Relaxed point defects in Cu2HgGeTe2S2 (Fmm2)

Each is one defect in a periodic cell, named by the atoms that it adds and removes. Nearby atoms may have rearranged, and its site needn't be the most stable one. Unless it was free, the lattice is the bulk crystal's, which may come from another functional.

Ni in place of one Cu atom (Cu11Ge6Hg6NiS12Te12, charge +1, atomic moments summing to 1.7 μB), loosely relaxed in r2SCAN:
48
Lattice="-4.1423 8.3325 5.5996 -4.1423 8.3325 -5.5996 -8.2846 -8.3325 0" pbc="T T T"
Cu -6.163 6.238 -5.564
Ni -10.324 2.068 -5.481
S -5.99 4.154 -4.555
Ge -8.279 0.023 -3.229
Ge -12.469 4.154 -3.223
Ge -4.145 4.168 -3.224
Ge -8.308 8.347 -3.223
Hg -8.363 4.194 -3.084
Hg -4.287 8.338 -3.081
Te -8.261 -1.902 -1.502
Te -8.231 1.951 -1.502
Te -12.42 2.241 -1.493
Te -4.06 2.241 -1.506
Te -12.356 6.097 -1.526
Te -4.094 6.099 -1.501
Te -8.246 6.424 -1.495
Te -8.302 10.299 -1.522
Cu -10.324 -2.102 0.035
Cu -6.151 -2.094 -0.039
Cu -6.15 2.049 0.006
Cu -10.33 2.084 -0.021
Cu -2.007 2.095 0.017
Cu -14.44 6.243 -0.026
Cu -10.323 6.226 0.024
Cu -6.172 6.234 0.013
Cu -10.357 10.423 0.007
Cu -6.24 10.378 0.011
S -10.166 -4.178 1.046
S -6.445 -4.174 0.967
S -10.576 0.002 0.994
S -6.019 -0.027 1.035
S -2.317 -0.003 0.997
S -10.182 4.145 1.034
S -6.476 4.131 1.006
S -14.288 8.309 0.993
S -10.582 8.324 0.99
S -6.431 12.481 0.994
S -5.997 8.316 1.055
Ge -12.416 -0.007 2.376
Ge -8.343 4.195 2.372
Hg -8.353 -0.001 2.465
Hg -12.556 4.223 2.487
Hg -4.286 4.214 2.492
Hg -8.408 8.35 2.492
Te -12.355 1.967 4.129
Te -8.289 2.236 4.118
Te -8.208 6.118 4.086
Te -4.105 6.415 4.1

Ni in place of one Cu atom (Cu11Ge6Hg6NiS12Te12, charge +3, atomic moments summing to 1.7 μB), loosely relaxed in r2SCAN:
48
Lattice="-4.1423 8.3325 5.5996 -4.1423 8.3325 -5.5996 -8.2846 -8.3325 0" pbc="T T T"
Cu -6.192 6.223 -5.579
Ni -10.335 2.069 -5.47
Ge -8.302 0.022 -3.23
Ge -12.47 4.163 -3.21
Ge -4.15 4.168 -3.21
Ge -8.331 8.348 -3.215
Hg -8.31 4.195 -3.115
Hg -4.313 8.364 -3.122
Te -8.28 -1.926 -1.508
Te -8.23 1.958 -1.503
Te -12.405 2.225 -1.483
Te -4.069 2.232 -1.497
Te -12.361 6.129 -1.523
Te -4.087 6.139 -1.509
Te -8.24 6.406 -1.485
Te -8.281 10.298 -1.516
Cu -10.33 -2.11 0.041
Cu -6.178 -2.089 -0.025
Cu -10.31 2.072 -0.012
Cu -6.154 2.05 0.012
Cu -2.003 2.08 0.01
Cu -14.45 6.238 -0.031
Cu -10.319 6.214 0.021
Cu -6.15 6.252 0.022
Cu -10.335 10.412 0.004
Cu -6.217 10.382 0.014
S -10.158 -4.192 1.039
S -6.44 -4.171 0.988
S -10.573 -0.009 1.005
S -6.036 -0.024 1.041
S -2.34 -0.016 0.997
S -10.165 4.135 1.028
S -6.468 4.14 1.008
S -14.306 8.305 0.992
S -10.591 8.314 0.994
S -10.133 12.48 1.039
S -6.428 12.48 1.01
S -5.995 8.325 1.064
Ge -12.423 0.007 2.395
Hg -12.511 4.203 2.442
Ge -8.33 4.178 2.384
Hg -8.361 0.029 2.465
Hg -4.245 4.203 2.456
Hg -8.41 8.379 2.464
Te -12.354 1.977 4.128
Te -8.296 2.239 4.144
Te -8.238 6.139 4.077
Te -4.125 6.398 4.101

Ni in place of one Cu atom (Cu11Ge6Hg6NiS12Te12, atomic moments summing to 0.9 μB), loosely relaxed in r2SCAN:
48
Lattice="-4.1423 8.3325 5.5996 -4.1423 8.3325 -5.5996 -8.2846 -8.3325 0" pbc="T T T"
Cu -6.168 6.251 -5.576
Ni -10.353 2.059 -5.511
S -6.029 4.164 -4.553
Ge -8.302 0.03 -3.209
Ge -12.437 4.16 -3.228
Ge -4.172 4.172 -3.236
Ge -8.299 8.356 -3.229
Hg -8.423 4.214 -3.086
Hg -4.237 8.359 -3.104
Te -8.242 -1.906 -1.49
Te -8.218 1.967 -1.496
Te -12.412 2.256 -1.481
Te -4.056 2.25 -1.508
Te -12.364 6.101 -1.515
Te -4.083 6.104 -1.509
Te -8.24 6.44 -1.487
Te -8.3 10.3 -1.518
Cu -10.31 -2.097 0.038
Cu -6.156 -2.121 0.003
Cu -10.313 2.09 -0.012
Cu -6.133 2.052 0.004
Cu -1.965 2.106 -0.017
Cu -10.324 6.235 0.036
Cu -6.159 6.226 -0.002
Cu -14.444 6.271 -0.01
Cu -10.37 10.429 0.005
Cu -6.237 10.392 0.012
S -6.417 -4.212 0.972
S -10.592 0.004 0.995
S -6.008 -0.031 1.031
S -2.301 0.019 0.993
S -6.46 4.134 1.003
S -10.172 4.155 1.045
S -10.593 8.337 1.008
S -6.034 8.309 1.025
S -14.274 8.35 0.99
S -6.473 12.502 0.972
S -10.152 -4.179 1.056
Ge -8.332 4.169 2.376
Ge -4.173 8.367 2.358
Hg -8.37 0.021 2.481
Hg -12.615 4.201 2.505
Hg -4.281 4.231 2.507
Hg -8.408 8.351 2.491
Te -12.311 1.977 4.085
Te -8.221 6.11 4.088
Te -4.1 6.453 4.097
Te -8.324 2.249 4.153

One interstitial H atom (Cu12Ge6HHg6S12Te12, charge +1), loosely relaxed in r2SCAN:
49
Lattice="-4.1423 8.3325 5.5996 -4.1423 8.3325 -5.5996 -8.2846 -8.3325 0" pbc="T T T"
Cu -10.297 2.041 -5.553
S -10.205 -0.023 -4.565
S -6.384 8.265 -4.584
S -6.03 4.138 -4.531
Ge -8.385 0.031 -3.217
Ge -12.431 4.117 -3.249
Ge -4.181 4.139 -3.238
Ge -8.233 8.343 -3.221
Hg -4.249 8.336 -3.057
Hg -8.494 4.196 -3.035
Te -8.16 -1.886 -1.462
Te -8.216 1.953 -1.472
Te -12.367 2.235 -1.479
Te -4.035 2.219 -1.518
Te -12.394 6.058 -1.516
Te -4.107 6.061 -1.489
Te -8.244 6.444 -1.482
Te -8.224 10.268 -1.482
Cu -10.204 -2.866 -0.443
Cu -6.05 -2.124 0.014
Cu -1.969 1.979 0.011
Cu -6.097 2.063 -0.014
Cu -10.297 2.284 -0.016
Cu -14.458 6.271 0.002
Cu -10.332 6.286 0.01
Cu -6.176 6.274 0.019
Cu -6.154 10.399 0.037
Cu -10.324 10.454 -0.009
Cu -10.255 14.513 0.039
H -10.704 -0.638 0.358
S -6.495 4.153 0.94
S -6.433 -4.194 0.976
S -5.901 -0.028 0.977
S -6.067 8.33 1.032
S -10.695 8.367 0.963
S -6.467 12.511 0.974
S -10.191 -4.372 1.146
S -10.2 4.263 1.074
S -10.563 0.368 1.269
Ge -8.337 4.197 2.341
Ge -4.312 8.389 2.423
Hg -12.689 4.219 2.546
Hg -8.675 8.327 2.547
Hg -4.527 4.166 2.592
Hg -7.852 0.004 2.658
Te -12.351 1.973 4.111
Te -8.265 2.29 4.092
Te -8.153 6.112 4.073
Te -4.076 6.428 4.074

One interstitial H atom (Cu12Ge6HHg6S12Te12, charge -1), relaxed in r2SCAN:
49
Lattice="-4.1423 8.3325 5.5996 -4.1423 8.3325 -5.5996 -8.2846 -8.3325 0" pbc="T T T"
Cu -10.273 2.083 -5.546
S -10.185 -0.009 -4.55
S -6.031 4.178 -4.58
H -8.288 6.454 -4.353
Ge -8.317 7.815 -3.539
Ge -4.198 4.195 -3.261
Ge -8.336 -0.002 -3.248
Ge -12.425 4.203 -3.233
Hg -4.403 8.378 -3.044
Hg -8.476 4.2 -2.936
Te -8.218 9.994 -1.606
Te -8.244 -1.944 -1.548
Te -8.217 1.896 -1.496
Te -12.381 2.288 -1.488
Te -4.075 2.297 -1.491
Te -12.325 6.126 -1.486
Te -4.056 6.119 -1.508
Te -8.221 6.403 -1.313
Cu -10.218 10.451 -0.061
Cu -10.224 14.585 -0.054
Cu -10.282 -2.101 0.035
Cu -6.185 -2.05 -0.026
Cu -10.303 2.108 -0.002
Cu -6.155 2.1 0.034
Cu -1.954 2.162 -0.025
Cu -14.432 6.276 -0.021
Cu -6.232 10.359 -0.046
Cu -10.299 6.218 0.131
Cu -6.091 6.267 0.061
S -2.19 0.054 0.883
S -6.506 12.479 0.926
S -6.414 -4.142 1.013
S -10.565 0.008 0.983
S -6.155 0.039 1.009
S -6.427 4.171 1.025
S -10.624 8.355 0.98
S -10.122 -4.153 1.062
S -10.181 4.128 1.09
S -5.993 8.339 1.057
Ge -12.432 0.014 2.348
Ge -8.308 4.171 2.352
Hg -8.432 0.044 2.518
Hg -12.756 4.155 2.501
Hg -8.527 8.386 2.543
Hg -4.357 3.996 2.695
Te -4.036 6.387 4.015
Te -12.304 1.951 4.073
Te -8.215 2.283 4.123
Te -8.206 6.117 4.057
